Relaxed point defects in Mg3SiTe (R-3m)

Each is one defect in a periodic cell, named by the atoms that it adds and removes. Nearby atoms may have rearranged, and its site needn't be the most stable one. Unless it was free, the lattice is the bulk crystal's, which may come from another functional.

One interstitial H atom (HMg42Si14Te14, charge +1), loosely relaxed in r2SCAN+rVV10:
71
Lattice="-11.3253 -3.9232 0 -9.0603 7.8464 0 -2.2651 -1.3077 -14.4918" pbc="T T T"
Mg -13.574 -2.597 -13.57
Mg -9.071 -2.583 -13.573
Mg -20.365 1.331 -13.576
Mg -15.847 1.319 -13.585
Mg -11.338 1.316 -13.58
Mg -6.804 1.326 -13.572
Mg -13.589 5.283 -13.497
Si -11.321 -3.907 -12.651
Si -18.115 0.016 -12.663
Si -13.593 0.013 -12.658
Si -9.074 0.023 -12.656
Si -15.85 3.953 -12.683
Si -11.335 3.951 -12.682
Si -4.531 0.018 -12.64
Mg -15.861 -1.288 -11.805
Mg -11.333 -1.291 -11.796
Mg -6.819 -1.278 -11.799
Mg -18.119 2.631 -11.815
Mg -13.599 2.622 -11.815
Mg -9.069 2.637 -11.819
Mg -11.312 6.564 -11.8
Mg -11.315 -3.897 -9.858
Mg -18.118 0.025 -9.87
Mg -13.592 0.024 -9.857
Mg -9.074 0.035 -9.857
Mg -15.854 3.962 -9.869
Mg -11.336 3.955 -9.872
Mg -4.53 0.02 -9.845
Te -15.858 -1.282 -8.963
Te -11.333 -1.283 -8.952
Te -6.809 -1.273 -8.958
Te -18.11 2.642 -8.973
Te -13.598 2.647 -8.974
Te -9.07 2.657 -8.979
Te -11.32 6.567 -8.956
Te -11.32 3.805 -5.597
Te -15.868 3.902 -5.557
Te -11.326 -3.955 -5.501
Te -13.587 -0.032 -5.543
Te -9.062 -0.04 -5.538
Te -4.523 -0.047 -5.496
Te -6.767 3.878 -5.546
Mg -11.319 6.417 -4.787
Mg -13.625 2.581 -4.654
Mg -9.025 2.574 -4.651
Mg -11.333 -1.326 -4.622
Mg -6.815 -1.342 -4.634
Mg -18.109 2.568 -4.646
Mg -4.504 2.584 -4.625
Mg -11.324 3.832 -2.772
Mg -11.237 -3.927 -2.674
Mg -13.581 -0.004 -2.696
Mg -9.073 -0.005 -2.691
Mg -4.623 -0.002 -2.666
Mg -15.865 3.917 -2.712
Mg -6.766 3.898 -2.707
Si -13.589 2.63 -1.851
Si -9.07 2.626 -1.85
Si -11.332 6.57 -1.917
Si -11.333 -1.323 -1.827
Si -6.831 -1.311 -1.831
Si -18.095 2.593 -1.837
Si -4.512 2.595 -1.83
Mg -9.058 -2.616 -0.879
Mg -15.845 1.299 -0.894
Mg -11.335 1.302 -0.889
Mg -6.819 1.319 -0.885
Mg -13.697 5.205 -0.899
Mg -8.958 5.194 -0.896
H -11.261 5.379 -0.906
Mg -2.264 1.358 -0.847

One interstitial H atom (HMg96Si32Te32, charge -1), relaxed in r2SCAN+rVV10:
161
Lattice="9.0603 -5.2309 -14.4918 0 10.4619 -14.4918 9.0603 5.2309 14.4918" pbc="T T T"
Mg 9.065 5.233 -26.455
Mg 9.061 2.621 -24.395
Mg 6.794 6.542 -24.401
Mg 11.324 6.546 -24.395
Te 9.056 5.236 -23.505
Te 9.061 2.614 -20.008
Te 6.798 6.535 -20.008
Te 11.327 6.535 -20.007
Mg 9.062 5.227 -19.102
Mg 9.06 2.61 -17.158
Mg 6.793 6.539 -17.158
Mg 11.329 6.538 -17.157
Si 9.053 -2.567 -16.337
Si 6.79 1.309 -16.32
Si 11.327 1.307 -16.319
Si 4.531 5.225 -16.318
Si 9.06 5.229 -16.319
Si 13.59 5.225 -16.316
Si 2.31 9.125 -16.336
Si 15.808 9.13 -16.336
Si 6.8 9.153 -16.319
Si 11.321 9.153 -16.318
Mg 9.057 -0.008 -15.394
Mg 6.789 3.919 -15.394
Mg 11.328 3.919 -15.393
Mg 4.525 7.848 -15.392
Mg 9.059 7.85 -15.394
Mg 13.593 7.848 -15.391
Mg 9.061 -2.682 -13.623
Mg 6.796 1.308 -13.589
Mg 11.32 1.306 -13.589
Mg 4.529 5.239 -13.588
Mg 9.059 5.234 -13.585
Mg 13.591 5.238 -13.587
Mg 2.197 9.198 -13.624
Mg 6.791 9.155 -13.588
Mg 11.328 9.155 -13.587
Mg 15.915 9.188 -13.622
Si 9.056 -0.003 -12.667
Si 6.794 3.927 -12.663
Si 11.323 3.926 -12.663
Si 9.059 7.848 -12.662
Si 4.527 7.852 -12.666
Si 13.593 7.853 -12.664
Mg 6.796 -1.313 -11.832
Mg 11.318 -1.311 -11.83
Mg 4.527 2.617 -11.828
Mg 9.056 2.608 -11.826
Mg 13.588 2.617 -11.827
Mg 6.785 6.546 -11.825
Mg 11.33 6.546 -11.824
Mg 15.857 6.548 -11.828
Mg 2.261 6.55 -11.829
Mg 4.521 10.464 -11.83
Mg 9.057 10.465 -11.828
Mg 13.596 10.464 -11.832
Mg 4.532 0.003 -9.886
Mg 9.054 0.004 -9.893
Mg 13.581 0.002 -9.885
Mg 2.264 3.935 -9.883
Mg 6.795 3.931 -9.886
Mg 11.317 3.93 -9.885
Mg 15.852 3.934 -9.883
Mg 9.056 7.847 -9.886
Mg 4.528 7.853 -9.892
Mg 13.587 7.852 -9.89
Mg 6.787 11.771 -9.885
Mg 11.326 11.77 -9.885
Te 6.793 -1.302 -8.972
Te 11.315 -1.296 -8.97
Te 4.53 2.619 -8.979
Te 9.054 2.62 -8.972
Te 13.584 2.619 -8.979
Te 2.273 6.543 -8.968
Te 6.793 6.54 -8.97
Te 11.319 6.54 -8.97
Te 15.846 6.543 -8.97
Te 4.53 10.458 -8.969
Te 9.056 10.462 -8.979
Te 13.586 10.46 -8.971
Te 4.536 0.004 -5.522
Te 9.063 -0.001 -5.511
Te 13.591 0.004 -5.52
Te 2.272 3.919 -5.519
Te 6.798 3.922 -5.519
Te 11.323 3.922 -5.519
Te 15.847 3.919 -5.522
Te 4.533 7.843 -5.51
Te 9.061 7.844 -5.516
Te 13.59 7.843 -5.511
Te 6.803 11.761 -5.517
Te 11.324 11.76 -5.522
Mg 6.792 -1.308 -4.605
Mg 11.332 -1.309 -4.605
Mg 4.529 2.61 -4.598
Mg 9.06 2.615 -4.604
Mg 13.59 2.61 -4.6
Mg 2.267 6.527 -4.606
Mg 6.8 6.533 -4.603
Mg 11.322 6.532 -4.604
Mg 15.855 6.527 -4.607
Mg 4.539 10.46 -4.603
Mg 9.064 10.46 -4.596
Mg 13.587 10.459 -4.605
Mg 4.524 -0.003 -2.659
Mg 9.061 -0.003 -2.661
Mg 13.595 -0.002 -2.66
Mg 2.259 3.912 -2.659
Mg 6.785 3.916 -2.664
Mg 11.331 3.917 -2.665
Mg 15.857 3.916 -2.662
Mg 4.53 7.845 -2.661
Mg 13.591 7.846 -2.662
Mg 9.061 7.856 -2.663
Mg 6.802 11.776 -2.657
Mg 11.325 11.774 -2.66
Si 4.522 2.607 -1.823
Si 9.058 2.615 -1.827
Si 13.59 2.612 -1.825
Si 6.794 6.537 -1.826
Si 11.323 6.536 -1.827
Si 9.063 10.468 -1.821
Mg 2.19 1.263 -0.864
Mg 6.789 1.307 -0.902
Mg 11.326 1.307 -0.902
Mg 15.909 1.272 -0.876
Mg 4.526 5.223 -0.903
Mg 9.058 5.229 -0.905
Mg 13.589 5.225 -0.903
Mg 6.799 9.157 -0.9
Mg 11.322 9.156 -0.901
Mg 9.061 13.153 -0.865
H 0.046 -0.013 -0.038
Mg 4.522 2.613 0.901
Mg 9.059 2.613 0.904
Mg 13.595 2.613 0.9
Mg 6.79 6.544 0.904
Mg 11.328 6.543 0.904
Mg 9.061 10.472 0.904
Si 6.797 1.31 1.828
Si 11.321 1.309 1.829
Si 15.821 1.329 1.839
Si 4.528 5.238 1.827
Si 9.058 5.234 1.83
Si 13.588 5.236 1.828
Si 6.791 9.155 1.83
Si 11.327 9.155 1.83
Si 9.061 13.033 1.849
Si 2.308 1.335 1.851
Mg 6.789 3.924 2.668
Mg 11.326 3.923 2.667
Mg 9.059 7.852 2.669
Mg 9.057 5.235 4.612
Te 6.793 3.927 5.518
Te 11.322 3.926 5.517
Te 9.058 7.847 5.518
Te 9.064 5.225 9.027
Mg 6.797 3.918 9.911
Mg 11.331 3.917 9.91
Mg 9.058 7.84 9.909
Mg 9.06 5.227 11.986

One interstitial H atom (HMg96Si32Te32, atomic moments summing to 0.2 μB), relaxed in r2SCAN+rVV10:
161
Lattice="9.0603 -5.2309 -14.4918 0 10.4619 -14.4918 9.0603 5.2309 14.4918" pbc="T T T"
Mg 9.059 5.231 -26.303
Mg 9.056 2.612 -24.36
Mg 6.793 6.539 -24.366
Mg 11.319 6.54 -24.367
Te 9.056 5.231 -23.451
Te 9.062 2.579 -20.014
Te 6.791 6.51 -19.998
Te 11.333 6.51 -19.992
Mg 9.061 5.194 -19.128
Mg 9.059 2.57 -17.165
Mg 6.774 6.532 -17.149
Mg 11.338 6.519 -17.14
Si 9.061 -2.618 -16.317
Si 6.786 1.305 -16.327
Si 11.335 1.3 -16.326
Si 4.511 5.224 -16.315
Si 9.049 5.247 -16.326
Si 13.606 5.216 -16.311
Si 6.788 9.142 -16.307
Si 11.327 9.133 -16.306
Si 15.858 9.149 -16.311
Si 2.261 9.15 -16.311
Mg 9.062 -0.001 -15.39
H 9.163 3.766 -15.361
Mg 6.76 3.904 -15.392
Mg 11.353 3.895 -15.381
Mg 4.52 7.844 -15.384
Mg 13.599 7.838 -15.384
Mg 9.056 7.851 -15.383
Mg 9.059 -2.617 -13.585
Mg 6.799 1.307 -13.592
Mg 11.32 1.307 -13.592
Mg 4.519 5.233 -13.582
Mg 9.063 5.227 -13.557
Mg 13.599 5.23 -13.58
Mg 11.327 9.148 -13.577
Mg 2.261 9.153 -13.579
Mg 6.789 9.152 -13.578
Mg 15.856 9.152 -13.579
Si 9.059 -0.001 -12.663
Si 6.794 3.928 -12.673
Si 11.331 3.929 -12.665
Si 4.524 7.846 -12.654
Si 9.057 7.846 -12.653
Si 13.594 7.845 -12.654
Mg 6.794 -1.307 -11.818
Mg 11.324 -1.307 -11.819
Mg 4.53 2.615 -11.825
Mg 9.062 2.613 -11.835
Mg 13.59 2.615 -11.822
Mg 2.261 6.535 -11.809
Mg 6.787 6.542 -11.817
Mg 11.332 6.541 -11.816
Mg 15.857 6.534 -11.81
Mg 4.526 10.462 -11.811
Mg 9.057 10.461 -11.811
Mg 13.591 10.461 -11.811
Mg 4.528 0 -9.88
Mg 9.056 0.003 -9.882
Mg 13.585 -0.002 -9.881
Mg 2.261 3.917 -9.876
Mg 6.797 3.927 -9.888
Mg 11.321 3.928 -9.883
Mg 15.853 3.915 -9.875
Mg 4.523 7.845 -9.87
Mg 9.054 7.844 -9.873
Mg 13.589 7.844 -9.87
Mg 6.79 11.767 -9.871
Mg 11.322 11.766 -9.871
Te 6.793 -1.304 -8.967
Te 11.318 -1.304 -8.967
Te 4.534 2.616 -8.973
Te 9.057 2.618 -8.975
Te 13.58 2.615 -8.97
Te 2.26 6.534 -8.958
Te 6.788 6.538 -8.963
Te 11.32 6.541 -8.961
Te 15.851 6.533 -8.959
Te 4.522 10.464 -8.961
Te 9.055 10.461 -8.96
Te 13.589 10.463 -8.961
Te 4.544 -0.017 -5.513
Te 9.064 -0.022 -5.514
Te 13.587 -0.02 -5.512
Te 2.276 3.906 -5.52
Te 6.802 3.904 -5.518
Te 11.325 3.903 -5.517
Te 15.855 3.906 -5.52
Te 4.546 7.834 -5.523
Te 9.065 7.835 -5.519
Te 13.581 7.835 -5.524
Te 6.804 11.764 -5.517
Te 11.323 11.766 -5.519
Mg 6.803 -1.331 -4.593
Mg 11.323 -1.332 -4.592
Mg 4.537 2.598 -4.603
Mg 9.063 2.596 -4.602
Mg 13.59 2.597 -4.604
Mg 2.284 6.524 -4.613
Mg 6.805 6.521 -4.607
Mg 11.322 6.52 -4.607
Mg 15.842 6.525 -4.614
Mg 4.55 10.446 -4.599
Mg 13.574 10.447 -4.601
Mg 9.064 10.452 -4.605
Mg 4.528 -0.01 -2.66
Mg 9.059 -0.019 -2.661
Mg 13.592 -0.015 -2.66
Mg 2.269 3.913 -2.67
Mg 6.797 3.909 -2.665
Mg 11.323 3.908 -2.664
Mg 15.856 3.913 -2.669
Mg 4.543 7.831 -2.672
Mg 9.061 7.835 -2.666
Mg 13.577 7.835 -2.674
Mg 6.803 11.761 -2.663
Mg 11.316 11.765 -2.664
Si 4.53 2.607 -1.822
Si 9.06 2.599 -1.82
Si 13.59 2.605 -1.821
Si 6.8 6.526 -1.824
Si 11.322 6.526 -1.824
Si 9.061 10.454 -1.821
Mg 2.264 1.304 -0.895
Mg 6.792 1.299 -0.89
Mg 11.325 1.296 -0.889
Mg 15.858 1.303 -0.895
Mg 4.535 5.224 -0.902
Mg 9.06 5.22 -0.897
Mg 13.586 5.226 -0.899
Mg 6.803 9.144 -0.896
Mg 11.319 9.148 -0.897
Mg 9.061 13.072 -0.892
Mg 4.529 2.613 0.909
Mg 9.058 2.608 0.912
Mg 13.589 2.612 0.91
Mg 6.795 6.531 0.908
Mg 11.322 6.532 0.908
Mg 9.059 10.456 0.911
Si 2.262 1.308 1.837
Si 6.792 1.304 1.839
Si 11.325 1.303 1.839
Si 15.856 1.307 1.837
Si 4.528 5.229 1.831
Si 9.059 5.223 1.836
Si 13.591 5.23 1.831
Si 6.799 9.147 1.836
Si 11.322 9.149 1.835
Si 9.059 13.075 1.84
Mg 6.792 3.92 2.677
Mg 11.326 3.92 2.678
Mg 9.06 7.84 2.678
Mg 9.057 5.222 4.618
Te 6.787 3.922 5.528
Te 11.324 3.922 5.529
Te 9.057 7.839 5.529
Te 9.065 5.223 8.977
Mg 6.799 3.917 9.89
Mg 11.33 3.919 9.89
Mg 9.065 7.841 9.885
Mg 9.061 5.225 11.828
